Relaxed point defects in BiNbRb2O6 (P4mm)

Each is one defect in a periodic cell, named by the atoms that it adds and removes. Nearby atoms may have rearranged, and its site needn't be the most stable one. Unless it was free, the lattice is the bulk crystal's, which may come from another functional.

One O vacancy (Bi8Nb8O47Rb16, charge +2), loosely relaxed in r2SCAN:
79
Lattice="-11.6106 0 0 0 -11.6106 0 -5.8053 -5.8053 8.4766" pbc="T T T"
Bi -11.602 -11.607 0.006
Bi -5.812 -11.605 0.005
O -10.08 -10.081 0.035
O -7.335 -10.082 0.041
O -7.335 -7.336 0.032
Bi -11.601 -5.816 0.004
Bi -5.809 -5.815 0.006
O -4.304 -4.301 0.023
O -1.503 -4.303 0.026
O -4.305 -1.503 0.036
O -1.506 -1.503 0.023
O -10.077 -7.34 0.052
Nb -2.901 -8.712 0.172
Nb -8.705 -2.905 0.172
Nb -2.9 -2.906 0.152
O -2.906 -8.706 2.02
O -8.71 -2.9 2.02
O -11.6 -11.622 2.118
Rb -8.712 -11.587 2.132
O -5.826 -11.59 2.118
Rb -2.907 -11.579 2.131
Rb -11.584 -8.712 2.132
Rb -5.83 -8.706 2.132
O -11.591 -5.826 2.115
Rb -8.705 -5.834 2.132
O -5.796 -5.818 2.118
Rb -2.9 -5.844 2.134
Rb -11.574 -2.906 2.133
Rb -5.838 -2.9 2.131
O -2.902 -2.904 2.128
Nb -2.906 -2.901 4.112
O -13.116 -13.113 4.228
O -10.117 -13.093 4.206
O -7.302 -13.092 4.203
O -4.303 -13.112 4.221
Bi -11.602 -11.606 4.237
Bi -5.816 -11.601 4.232
O -13.098 -10.114 4.19
O -10.085 -10.081 4.219
O -7.338 -10.077 4.197
O -4.325 -10.114 4.202
O -13.093 -7.306 4.202
O -10.079 -7.335 4.201
O -7.336 -7.332 4.217
O -4.322 -7.299 4.205
Bi -11.601 -5.815 4.232
Bi -5.811 -5.815 4.237
O -13.111 -4.304 4.214
O -10.111 -4.323 4.202
O -7.301 -4.316 4.189
O -4.304 -4.301 4.227
Nb -8.706 -14.517 4.396
Nb -14.511 -8.711 4.395
Nb -8.708 -8.71 4.614
O -8.708 -14.511 6.245
O -14.516 -8.708 6.245
O -14.508 -14.519 6.279
Rb -11.57 -14.514 6.333
Rb -5.841 -14.514 6.334
Rb -14.514 -11.575 6.333
Rb -14.513 -5.846 6.334
Rb -8.709 -11.652 6.407
O -11.606 -11.622 6.358
O -5.803 -11.613 6.356
Rb -11.648 -8.709 6.407
O -8.714 -8.703 6.447
Rb -5.766 -8.708 6.406
O -11.609 -5.807 6.356
Rb -8.708 -5.77 6.406
O -5.795 -5.812 6.358
Nb -14.514 -14.514 8.111
O -10.125 -15.917 8.444
O -7.29 -15.915 8.433
O -10.125 -13.105 8.446
O -7.286 -13.11 8.447
O -15.917 -10.13 8.447
O -13.111 -10.125 8.433
O -15.921 -7.29 8.446
O -13.111 -7.292 8.445

One Nb vacancy (Bi8Nb7O48Rb16, charge -5), loosely relaxed in r2SCAN:
79
Lattice="-11.6106 0 0 0 -11.6106 0 -5.8053 -5.8053 8.4766" pbc="T T T"
O -10.22 -10.22 0.004
O -7.199 -10.219 0.005
O -10.218 -7.2 0.004
O -7.199 -7.198 0.004
O -4.339 -4.34 0.001
Nb -2.904 -2.904 0.006
O -4.339 -1.469 0.023
O -1.468 -1.468 0.002
Nb -2.903 -8.709 0.186
Nb -8.708 -2.904 0.186
Rb -8.709 -11.469 2.038
Rb -11.474 -8.707 2.039
Rb -5.948 -8.708 2.04
Rb -8.71 -5.944 2.041
O -2.903 -2.904 1.962
Rb -2.907 -11.608 2.128
O -2.908 -8.706 2.053
Rb -2.907 -5.816 2.124
Rb -11.603 -2.901 2.124
O -8.711 -2.898 2.053
Rb -5.81 -2.901 2.127
O -11.604 -11.601 2.155
O -5.817 -11.601 2.156
O -11.601 -5.817 2.156
O -5.818 -5.816 2.155
O -8.716 -8.703 2.457
O -13.093 -13.092 4.128
O -4.325 -13.091 4.145
O -13.094 -4.322 4.102
O -4.326 -4.325 4.127
O -10.109 -13.11 4.21
O -7.307 -13.112 4.209
Bi -11.611 -11.611 4.232
Bi -5.807 -11.611 4.233
O -13.111 -10.106 4.187
O -4.306 -10.111 4.209
Nb -8.713 -8.706 4.248
O -13.111 -7.31 4.206
O -4.307 -7.308 4.21
Bi -11.611 -5.807 4.232
Bi -5.808 -5.808 4.232
O -10.108 -4.307 4.206
O -7.311 -4.305 4.186
Nb -14.513 -14.516 4.255
O -7.286 -10.133 4.338
Nb -8.708 -14.515 4.404
O -10.131 -10.133 4.359
Nb -14.514 -8.709 4.404
O -10.131 -7.289 4.392
O -7.285 -7.288 4.36
O -14.511 -14.519 6.044
O -8.708 -14.516 6.263
O -11.63 -11.625 6.306
O -5.794 -11.625 6.307
O -14.512 -8.709 6.263
O -11.633 -5.786 6.307
O -5.794 -5.788 6.306
Rb -8.708 -11.62 6.372
Rb -11.62 -8.709 6.377
Rb -5.799 -8.71 6.373
Rb -8.709 -5.799 6.378
Rb -11.739 -14.513 6.462
Rb -5.675 -14.513 6.461
Rb -14.517 -11.745 6.462
O -8.709 -8.711 6.51
Rb -14.516 -5.681 6.462
O -10.074 -15.93 8.446
O -7.344 -15.928 8.439
O -10.073 -13.098 8.438
O -7.342 -13.1 8.447
O -15.928 -10.075 8.447
O -13.099 -10.072 8.437
O -15.929 -7.343 8.44
O -13.099 -7.343 8.446
Bi -11.614 -11.616 8.47
Bi -5.801 -11.617 8.468
O -7.272 -10.144 8.454
Bi -11.615 -5.803 8.473
Bi -5.802 -5.805 8.47

One Nb vacancy (Bi8Nb7O48Rb16, charge -3, atomic moments summing to 1.6 μB), loosely relaxed in r2SCAN:
79
Lattice="-11.6106 0 0 0 -11.6106 0 -5.8053 -5.8053 8.4766" pbc="T T T"
O -10.197 -10.199 0.002
O -7.223 -10.196 0.003
O -10.197 -7.224 0.007
O -7.218 -7.219 0.002
Nb -2.903 -2.903 0.012
O -4.332 -1.476 0.028
Bi -5.789 -0.017 0
Nb -2.903 -8.712 0.182
Nb -8.708 -2.904 0.182
O -2.907 -8.707 2.039
O -8.71 -2.899 2.038
O -2.901 -2.905 1.964
O -11.599 -11.592 2.14
O -5.829 -11.59 2.14
Rb -2.915 -11.607 2.13
Rb -8.704 -11.483 2.08
Rb -11.486 -8.703 2.082
Rb -5.934 -8.715 2.083
Rb -8.712 -5.932 2.082
O -11.595 -5.823 2.139
O -5.825 -5.822 2.14
Rb -2.901 -5.818 2.127
Rb -11.6 -2.907 2.126
Rb -5.811 -2.894 2.13
O -8.713 -8.706 2.468
O -13.092 -13.088 4.128
O -4.329 -13.088 4.134
O -13.092 -4.323 4.102
O -4.33 -4.327 4.126
O -10.114 -13.106 4.207
O -7.308 -13.112 4.208
Bi -11.613 -11.614 4.232
Bi -5.808 -11.612 4.234
O -13.106 -10.108 4.19
O -4.306 -10.111 4.208
O -13.109 -7.308 4.205
O -4.311 -7.304 4.206
Bi -11.611 -5.807 4.234
Bi -5.804 -5.805 4.231
O -10.11 -4.308 4.205
O -7.308 -4.312 4.189
Nb -14.513 -2.905 4.242
Nb -8.712 -8.708 4.272
Nb -8.708 -14.516 4.409
O -10.134 -10.136 4.36
O -7.283 -10.136 4.351
Nb -14.514 -8.71 4.408
O -10.131 -7.288 4.393
O -7.282 -7.285 4.36
O -14.513 -14.516 6.037
O -8.71 -14.515 6.265
O -11.633 -11.629 6.323
O -5.784 -11.635 6.326
O -14.513 -8.708 6.264
O -11.639 -5.779 6.328
O -5.789 -5.788 6.323
Rb -11.728 -14.515 6.421
Rb -5.686 -14.51 6.42
Rb -14.523 -11.734 6.42
Rb -8.7 -11.622 6.37
Rb -11.621 -8.701 6.377
Rb -5.795 -8.719 6.371
Rb -8.717 -5.796 6.378
Rb -14.513 -5.693 6.418
O -8.71 -8.708 6.502
O -10.1 -15.919 8.446
O -7.326 -15.921 8.437
O -10.089 -13.103 8.442
O -7.319 -13.109 8.447
O -15.918 -10.1 8.447
O -13.105 -10.088 8.434
O -7.28 -10.136 8.446
O -15.924 -7.326 8.441
O -13.109 -7.318 8.446
Bi -11.602 -11.605 8.472
Bi -5.821 -11.596 8.468
O -10.141 -10.141 8.473
O -7.277 -7.276 8.474
Bi -5.812 -5.815 8.472

One Nb vacancy (Bi8Nb7O48Rb16, charge -4, atomic moments summing to 0.8 μB), loosely relaxed in r2SCAN:
79
Lattice="-11.6106 0 0 0 -11.6106 0 -5.8053 -5.8053 8.4766" pbc="T T T"
O -10.199 -10.2 0.004
O -7.217 -10.2 0.003
O -10.199 -7.219 0.006
O -7.219 -7.219 0.004
O -4.34 -4.341 0.001
Nb -2.904 -2.904 0.005
O -4.339 -1.469 0.029
O -1.468 -1.467 0.002
Nb -2.903 -8.71 0.182
Nb -8.707 -2.904 0.182
O -2.908 -8.706 2.043
O -8.711 -2.899 2.043
O -2.902 -2.905 1.961
O -11.598 -11.594 2.145
O -5.823 -11.594 2.146
Rb -2.907 -11.61 2.13
Rb -8.708 -11.476 2.069
Rb -11.481 -8.707 2.071
Rb -5.941 -8.709 2.07
Rb -8.71 -5.937 2.073
O -11.596 -5.821 2.145
O -5.825 -5.821 2.145
Rb -2.907 -5.813 2.125
Rb -11.605 -2.901 2.126
Rb -5.809 -2.901 2.129
O -8.715 -8.704 2.462
O -13.09 -13.089 4.125
O -4.328 -13.088 4.14
O -13.091 -4.324 4.099
O -4.329 -4.328 4.124
Nb -14.513 -14.516 4.245
O -10.109 -13.109 4.209
O -7.307 -13.111 4.209
Bi -11.611 -11.612 4.232
Bi -5.807 -11.611 4.233
O -13.111 -10.106 4.189
O -4.307 -10.111 4.209
O -13.11 -7.309 4.206
O -4.308 -7.307 4.209
Bi -11.611 -5.807 4.233
Bi -5.807 -5.807 4.232
O -10.108 -4.307 4.206
O -7.31 -4.306 4.188
O -7.283 -10.136 4.344
Nb -8.712 -8.706 4.253
Nb -8.708 -14.515 4.41
O -10.134 -10.135 4.364
Nb -14.514 -8.71 4.41
O -10.134 -7.286 4.393
O -7.283 -7.284 4.364
O -14.511 -14.518 6.035
O -8.708 -14.515 6.267
O -11.635 -11.631 6.318
O -5.788 -11.631 6.319
O -14.513 -8.709 6.267
O -11.636 -5.782 6.319
O -5.788 -5.784 6.319
Rb -11.733 -14.515 6.431
Rb -5.68 -14.512 6.43
Rb -14.518 -11.74 6.431
Rb -8.708 -11.618 6.371
Rb -11.617 -8.709 6.377
Rb -5.801 -8.71 6.372
Rb -8.709 -5.802 6.378
Rb -14.515 -5.686 6.43
O -8.71 -8.709 6.511
O -10.086 -15.926 8.446
O -7.328 -15.919 8.438
O -10.089 -13.106 8.439
O -7.33 -13.104 8.446
O -15.924 -10.088 8.446
O -13.107 -10.088 8.436
O -7.273 -10.144 8.449
O -15.921 -7.327 8.441
O -13.103 -7.331 8.445
Bi -11.609 -11.612 8.471
Bi -5.807 -11.611 8.468
Bi -11.609 -5.809 8.474
Bi -5.807 -5.81 8.471

One Nb vacancy (Bi8Nb7O48Rb16, charge -2, atomic moments summing to 2.4 μB), loosely relaxed in r2SCAN:
79
Lattice="-11.6106 0 0 0 -11.6106 0 -5.8053 -5.8053 8.4766" pbc="T T T"
O -10.203 -10.202 0.012
O -7.255 -10.151 0.003
O -10.16 -7.269 0.006
Nb -2.902 -2.905 0.016
O -4.325 -1.483 0.027
Bi -5.776 -0.033 -0.001
Nb -2.903 -8.711 0.177
Nb -8.705 -2.904 0.178
O -2.907 -8.707 2.03
O -8.711 -2.901 2.031
O -2.903 -2.905 1.969
O -11.603 -11.601 2.139
O -5.841 -11.584 2.122
Rb -2.913 -11.604 2.133
Rb -8.718 -11.502 2.102
Rb -11.499 -8.716 2.101
Rb -5.92 -8.702 2.096
Rb -8.703 -5.918 2.099
O -11.583 -5.838 2.123
O -5.819 -5.816 2.138
Rb -2.898 -5.819 2.129
Rb -11.6 -2.91 2.129
Rb -5.815 -2.895 2.133
O -8.712 -8.712 2.47
O -13.094 -13.088 4.136
O -4.333 -13.083 4.132
O -13.088 -4.325 4.106
O -4.329 -4.325 4.135
O -10.114 -13.107 4.207
O -7.305 -13.108 4.208
Bi -11.614 -11.614 4.232
Bi -5.805 -11.613 4.238
O -13.106 -10.108 4.189
O -4.31 -10.113 4.207
O -13.107 -7.303 4.205
O -4.311 -7.303 4.205
Bi -11.613 -5.805 4.235
Bi -5.804 -5.805 4.233
O -10.113 -4.312 4.206
O -7.308 -4.311 4.189
Nb -14.512 -2.907 4.239
O -10.133 -10.135 4.349
O -7.28 -10.141 4.35
Nb -8.712 -8.707 4.277
O -7.284 -7.286 4.348
Nb -8.706 -14.516 4.411
Nb -14.514 -8.71 4.411
O -10.138 -7.285 4.385
O -14.513 -14.513 6.035
O -8.71 -14.514 6.265
O -11.621 -11.622 6.323
O -5.772 -11.641 6.349
O -14.515 -8.707 6.264
O -11.646 -5.768 6.347
O -5.796 -5.797 6.324
Rb -11.717 -14.502 6.404
Rb -5.697 -14.52 6.403
Rb -14.508 -11.719 6.401
Rb -8.698 -11.624 6.371
Rb -11.625 -8.698 6.377
Rb -5.793 -8.719 6.371
Rb -8.718 -5.794 6.376
Rb -14.525 -5.702 6.406
O -8.71 -8.708 6.5
O -10.156 -15.894 8.447
O -7.352 -15.937 8.432
O -10.064 -13.086 8.437
O -15.89 -10.158 8.448
O -13.09 -10.063 8.429
O -7.288 -10.129 8.447
O -15.941 -7.352 8.442
O -7.26 -13.137 8.451
O -13.021 -13.017 8.473
Bi -11.598 -11.599 8.471
Bi -5.834 -11.582 8.473
O -10.138 -10.137 8.472
O -13.136 -7.261 8.452
O -7.282 -7.28 8.474
Bi -5.818 -5.821 8.471

One Bi vacancy (Bi7Nb8O48Rb16, charge -3, atomic moments summing to 1.6 μB), loosely relaxed in r2SCAN:
79
Lattice="-11.6106 0 0 0 -11.6106 0 -5.8053 -5.8053 8.4766" pbc="T T T"
Bi -11.608 -5.809 0.001
Bi -5.8 -0.002 0
Nb -8.725 -8.734 0.184
Nb -2.88 -8.729 0.19
Nb -8.722 -2.888 0.185
Nb -2.874 -2.884 0.186
Rb -8.818 -11.628 2.071
O -5.803 -11.613 2.115
Rb -2.793 -11.597 2.07
Rb -11.622 -8.814 2.074
O -8.701 -8.698 2.075
Rb -5.796 -8.706 2.141
O -2.918 -8.691 2.074
O -11.607 -5.807 2.115
Rb -8.709 -5.802 2.14
O -5.811 -5.798 2.117
Rb -2.902 -5.813 2.141
O -8.693 -2.915 2.066
Rb -5.807 -2.901 2.14
O -2.91 -2.907 2.077
Rb -11.591 -2.791 2.071
O -11.611 -11.609 2.25
O -13.122 -13.12 4.231
O -10.096 -13.121 4.244
O -7.29 -13.092 4.215
O -4.316 -13.097 4.218
Bi -5.802 -11.613 4.24
O -13.12 -10.099 4.229
O -10.098 -10.099 4.231
O -7.295 -10.123 4.201
O -4.321 -10.13 4.214
O -13.09 -7.287 4.216
O -10.121 -7.292 4.217
O -7.314 -7.319 4.174
O -4.29 -7.317 4.164
Bi -11.606 -5.807 4.239
Bi -5.801 -5.807 4.162
O -13.095 -4.312 4.203
O -10.127 -4.319 4.215
O -7.317 -4.289 4.161
O -4.289 -4.294 4.173
Bi -11.609 -11.611 4.267
Nb -14.511 -14.518 4.395
Nb -8.704 -14.516 4.401
Nb -14.514 -8.706 4.392
Nb -8.701 -8.709 4.394
O -5.799 -5.812 6.168
O -14.508 -14.507 6.264
O -8.712 -14.507 6.266
O -11.602 -11.618 6.3
O -14.503 -8.716 6.258
O -8.712 -8.711 6.264
Rb -11.602 -14.512 6.373
Rb -14.511 -11.606 6.371
Rb -8.707 -11.618 6.374
O -5.801 -11.618 6.357
Rb -11.613 -8.709 6.371
O -11.599 -5.808 6.356
Rb -5.812 -14.644 6.476
Rb -5.787 -8.586 6.466
Rb -14.635 -5.823 6.466
Rb -8.576 -5.799 6.475
O -13.055 -15.906 8.449
O -15.807 -15.814 8.444
O -13.074 -13.074 8.433
O -10.151 -13.068 8.438
Bi -11.607 -11.612 8.449
O -13.065 -10.151 8.426
O -10.144 -10.147 8.433
O -15.8 -7.416 8.428
O -7.406 -7.411 8.443
O -10.163 -15.908 8.458
O -7.413 -15.807 8.451
O -15.907 -13.056 8.463
O -7.314 -13.055 8.458
O -15.91 -10.163 8.458
O -7.311 -10.163 8.451
O -13.056 -7.31 8.458
O -10.162 -7.312 8.464

One Bi vacancy (Bi7Nb8O48Rb16, charge -2, atomic moments summing to 2.4 μB), loosely relaxed in r2SCAN:
79
Lattice="-11.6106 0 0 0 -11.6106 0 -5.8053 -5.8053 8.4766" pbc="T T T"
Bi -5.801 -11.61 0.002
Bi -11.609 -5.808 0.002
Nb -8.719 -8.728 0.189
Nb -2.882 -8.727 0.208
Nb -8.716 -2.893 0.183
Nb -2.882 -2.89 0.189
Rb -8.793 -11.602 2.065
O -5.802 -11.612 2.119
Rb -2.823 -11.628 2.067
Rb -11.591 -8.784 2.069
O -8.687 -8.682 2.084
Rb -5.808 -8.71 2.144
O -2.918 -8.691 2.096
O -11.607 -5.806 2.119
Rb -8.711 -5.807 2.141
O -5.803 -5.806 2.111
Rb -2.898 -5.802 2.144
O -8.69 -2.919 2.062
Rb -5.802 -2.898 2.141
O -2.926 -2.921 2.084
Rb -11.618 -2.815 2.063
O -11.626 -11.592 2.203
Bi -5.804 -5.804 4.14
O -13.11 -13.116 4.223
O -10.119 -13.099 4.152
O -7.303 -13.088 4.204
O -4.322 -13.107 4.22
Bi -5.803 -11.614 4.24
O -13.089 -10.129 4.152
O -10.104 -10.109 4.222
O -7.287 -10.112 4.204
O -4.305 -10.133 4.21
O -13.086 -7.303 4.21
O -10.112 -7.286 4.218
O -4.296 -7.31 4.2
Bi -11.606 -5.806 4.24
O -13.107 -4.32 4.206
O -10.131 -4.306 4.204
O -7.309 -4.296 4.181
Bi -11.603 -11.616 4.296
O -7.288 -7.292 4.253
O -4.316 -4.32 4.253
Nb -14.5 -14.508 4.402
Nb -8.7 -14.519 4.381
Nb -14.519 -8.7 4.367
Nb -8.712 -8.719 4.401
O -8.728 -14.491 6.235
O -14.483 -8.736 6.237
O -5.799 -5.812 6.219
O -14.499 -14.496 6.26
O -11.593 -11.626 6.318
O -8.723 -8.721 6.259
Rb -11.601 -14.522 6.379
Rb -14.516 -11.61 6.374
Rb -8.699 -11.619 6.378
O -5.802 -11.622 6.354
Rb -11.61 -8.703 6.374
O -11.597 -5.808 6.354
Rb -5.815 -14.609 6.478
Rb -5.792 -8.62 6.466
Rb -14.601 -5.818 6.467
Rb -8.613 -5.795 6.476
O -13.05 -15.906 8.448
O -15.795 -15.801 8.428
O -13.067 -13.068 8.434
O -10.147 -13.07 8.442
O -13.067 -10.15 8.422
O -10.151 -10.153 8.434
O -15.804 -7.415 8.429
O -7.418 -7.424 8.426
O -10.158 -15.909 8.466
O -7.417 -15.802 8.453
O -15.908 -13.051 8.463
O -7.31 -13.061 8.465
Bi -11.606 -11.613 8.45
O -15.916 -10.155 8.457
O -7.312 -10.168 8.451
O -13.064 -7.303 8.457
O -10.168 -7.311 8.466

One Bi vacancy (Bi7Nb8O48Rb16, charge -4, atomic moments summing to 0.8 μB), loosely relaxed in r2SCAN:
79
Lattice="-11.6106 0 0 0 -11.6106 0 -5.8053 -5.8053 8.4766" pbc="T T T"
Bi -11.607 -5.809 0.001
Bi -5.8 -0.002 0.001
Nb -8.729 -8.739 0.184
Nb -2.871 -8.738 0.186
Nb -8.732 -2.877 0.183
Nb -2.87 -2.879 0.184
Rb -8.826 -11.624 2.062
O -5.802 -11.612 2.123
Rb -2.784 -11.604 2.061
Rb -11.615 -8.824 2.062
O -8.699 -8.697 2.078
Rb -5.798 -8.706 2.132
O -2.916 -8.693 2.077
O -11.608 -5.807 2.123
Rb -8.707 -5.804 2.132
O -5.811 -5.798 2.126
Rb -2.903 -5.811 2.132
O -8.695 -2.914 2.071
Rb -5.806 -2.902 2.133
O -2.911 -2.909 2.079
Rb -11.595 -2.782 2.061
O -11.609 -11.609 2.253
O -13.125 -13.125 4.238
O -7.29 -13.092 4.214
O -4.318 -13.097 4.219
Bi -11.609 -11.611 4.247
Bi -5.802 -11.613 4.239
O -13.124 -10.094 4.233
O -10.094 -10.095 4.238
O -7.293 -10.123 4.2
O -4.32 -10.128 4.215
O -13.091 -7.288 4.216
O -10.122 -7.291 4.217
O -7.316 -7.322 4.165
O -4.287 -7.319 4.16
Bi -11.606 -5.807 4.239
Bi -5.802 -5.807 4.179
O -13.094 -4.314 4.201
O -10.127 -4.319 4.214
O -7.32 -4.286 4.156
O -4.286 -4.292 4.165
O -10.093 -13.126 4.25
Nb -14.511 -14.519 4.393
Nb -8.703 -14.516 4.397
Nb -14.514 -8.706 4.391
Nb -8.701 -8.708 4.393
O -5.799 -5.811 6.166
O -14.508 -14.508 6.261
O -8.71 -14.51 6.262
O -11.602 -11.617 6.288
O -5.802 -11.619 6.349
O -14.505 -8.714 6.256
O -8.712 -8.711 6.261
O -11.6 -5.808 6.349
Rb -11.604 -14.513 6.381
Rb -14.512 -11.61 6.379
Rb -8.707 -11.616 6.381
Rb -11.61 -8.708 6.379
Rb -5.808 -14.65 6.487
Rb -5.793 -8.579 6.48
Rb -14.641 -5.817 6.48
Rb -8.571 -5.802 6.486
O -15.805 -15.809 8.444
O -13.074 -13.073 8.432
O -10.149 -13.069 8.438
Bi -11.607 -11.611 8.448
O -13.068 -10.149 8.427
O -10.144 -10.146 8.433
O -15.801 -7.417 8.432
O -7.41 -7.414 8.443
O -13.05 -15.906 8.45
O -10.169 -15.908 8.459
O -7.413 -15.805 8.452
O -15.906 -13.052 8.463
O -7.313 -13.049 8.459
O -15.909 -10.17 8.46
O -7.311 -10.167 8.452
O -13.049 -7.31 8.46
O -10.166 -7.312 8.465

One interstitial Rb atom (Bi8Nb8O48Rb17, charge +1), loosely relaxed in r2SCAN:
81
Lattice="-11.6106 0 0 0 -11.6106 0 -5.8053 -5.8053 8.4766" pbc="T T T"
Nb -2.996 -8.744 0.021
O -1.392 -10.041 0.065
O -10.19 -7.401 0.09
Nb -8.705 -2.943 0.193
Nb -2.865 -2.903 0.2
O -8.397 -8.703 1.836
O -3.165 -8.732 1.861
O -11.625 -11.882 2.128
Rb -8.557 -11.749 2.136
O -5.761 -11.613 2.102
Rb -2.877 -11.583 2.135
Rb -5.784 -8.732 2.149
Rb -8.703 -5.873 2.132
O -5.808 -5.883 2.104
Rb -3.012 -5.716 2.14
O -11.579 -5.562 2.13
O -8.698 -2.932 2.052
Rb -5.788 -2.92 2.143
O -2.882 -2.897 2.066
Rb -10.633 -9.578 2.164
Rb -12.521 -7.886 2.169
Rb -11.588 -2.917 2.161
O -13.022 -9.99 4.101
O -10.174 -7.463 4.1
O -10.108 -13.165 4.238
O -7.277 -13.125 4.216
O -4.307 -13.111 4.203
Bi -5.781 -11.632 4.233
O -7.247 -10.107 4.22
O -4.264 -10.145 4.246
O -4.335 -7.335 4.25
Bi -5.797 -5.818 4.229
O -10.054 -4.371 4.241
O -13.082 -4.281 4.238
O -7.271 -4.326 4.169
O -4.303 -4.321 4.209
O -13.132 -13.075 4.252
Bi -11.605 -11.656 4.286
O -7.318 -7.299 4.252
Bi -11.577 -5.794 4.285
Nb -14.5 -14.528 4.377
Nb -8.682 -14.536 4.386
O -9.958 -10.272 4.443
O -13.223 -7.175 4.439
Nb -14.546 -8.734 4.518
Nb -8.64 -8.716 4.529
O -8.68 -14.557 6.255
O -14.512 -14.497 6.252
Rb -11.586 -14.528 6.31
O -5.756 -11.61 6.332
O -14.521 -8.776 6.344
O -11.486 -5.881 6.349
O -5.834 -5.837 6.33
Rb -5.785 -14.527 6.381
Rb -14.519 -11.632 6.371
O -11.647 -11.564 6.352
Rb -8.686 -11.632 6.391
Rb -11.594 -8.723 6.401
O -8.673 -8.67 6.352
Rb -5.787 -8.724 6.419
Rb -14.506 -5.822 6.383
Rb -8.667 -5.815 6.381
O -15.785 -16.03 8.296
O -10.098 -15.99 8.322
O -13.008 -15.934 8.284
O -13.089 -13.061 8.29
O -10.173 -13.118 8.318
O -7.403 -13.023 8.31
Bi -5.789 -11.62 8.433
O -15.885 -10.162 8.441
O -7.274 -10.095 8.449
O -15.914 -7.347 8.445
O -7.304 -7.286 8.447
Bi -5.783 -5.833 8.429
Nb -14.374 -14.516 8.474
Bi -11.596 -11.599 8.462
O -13.087 -10.126 8.467
O -10.093 -10.125 8.475
O -13.099 -7.322 8.454
O -10.098 -7.322 8.464
Bi -11.587 -5.857 8.458

One interstitial Nb atom (Bi8Nb9O48Rb16, charge +5), loosely relaxed in r2SCAN:
81
Lattice="-11.6106 0 0 0 -11.6106 0 -5.8053 -5.8053 8.4766" pbc="T T T"
Bi -5.735 -5.789 0.011
O -4.275 -4.278 0.022
O -1.497 -4.263 0.04
Bi -5.828 -0.041 0.035
O -4.4 -10.091 0.057
O -1.476 -10.131 0.088
O -1.466 -1.492 0.132
Nb -2.939 -8.728 0.196
Nb -2.905 -2.887 0.164
O -10.112 -10.025 0.273
O -7.687 -10.177 0.611
O -8.719 -3.211 1.821
O -5.662 -11.833 2.14
Rb -2.889 -11.573 2.146
O -11.06 -11.381 2.135
Nb -9.265 -10.14 2.117
O -2.961 -8.673 2.056
O -9.052 -8.37 2.147
O -5.774 -5.843 2.13
Rb -2.895 -5.817 2.149
O -11.567 -5.733 2.131
Rb -5.821 -3.012 2.128
Rb -11.519 -2.906 2.139
O -2.923 -2.892 2.141
Rb -8.324 -12.509 2.191
Rb -5.809 -8.667 2.153
Rb -11.853 -8.506 2.155
Rb -8.686 -5.789 2.156
O -7.651 -10.143 3.693
O -10.071 -10.07 3.999
O -13.06 -13.095 4.141
O -13.085 -10.111 4.134
Nb -2.914 -2.879 4.108
Bi -5.817 -11.627 4.239
O -4.38 -10.082 4.183
O -13.099 -4.252 4.244
O -10.038 -13.12 4.251
O -4.263 -13.096 4.284
Bi -11.594 -11.629 4.28
O -13.13 -7.267 4.266
O -7.24 -7.319 4.307
O -4.311 -7.269 4.275
Bi -11.656 -5.764 4.27
Bi -5.751 -5.769 4.253
O -7.307 -4.367 4.252
O -10.1 -4.348 4.288
O -4.272 -4.267 4.258
O -7.205 -13.246 4.369
Nb -14.528 -8.71 4.371
O -10.135 -7.279 4.413
Nb -8.712 -14.605 4.578
Nb -8.676 -8.493 4.579
Rb -14.505 -11.586 6.244
O -14.514 -8.753 6.232
Rb -11.587 -14.466 6.35
O -11.539 -11.545 6.342
O -5.87 -11.464 6.314
O -8.717 -14.572 6.401
O -14.443 -14.545 6.361
Rb -5.795 -14.508 6.404
Rb -8.699 -11.608 6.379
Rb -11.616 -8.7 6.372
O -8.644 -8.735 6.402
Rb -5.768 -8.661 6.406
Rb -14.51 -5.814 6.393
O -5.795 -5.717 6.382
O -11.648 -5.615 6.424
Rb -8.712 -5.777 6.511
Nb -14.489 -14.294 8.174
O -15.948 -10.191 8.296
O -13.09 -10.226 8.302
O -15.922 -13.073 8.375
O -10.104 -13.087 8.425
O -7.322 -13.103 8.436
O -13.055 -7.398 8.368
O -13.027 -13.152 8.458
Bi -5.87 -11.59 8.472
Nb -14.526 -8.867 8.459
O -15.868 -7.278 8.454
O -10.079 -7.3 8.463
Bi -5.795 -5.837 8.461
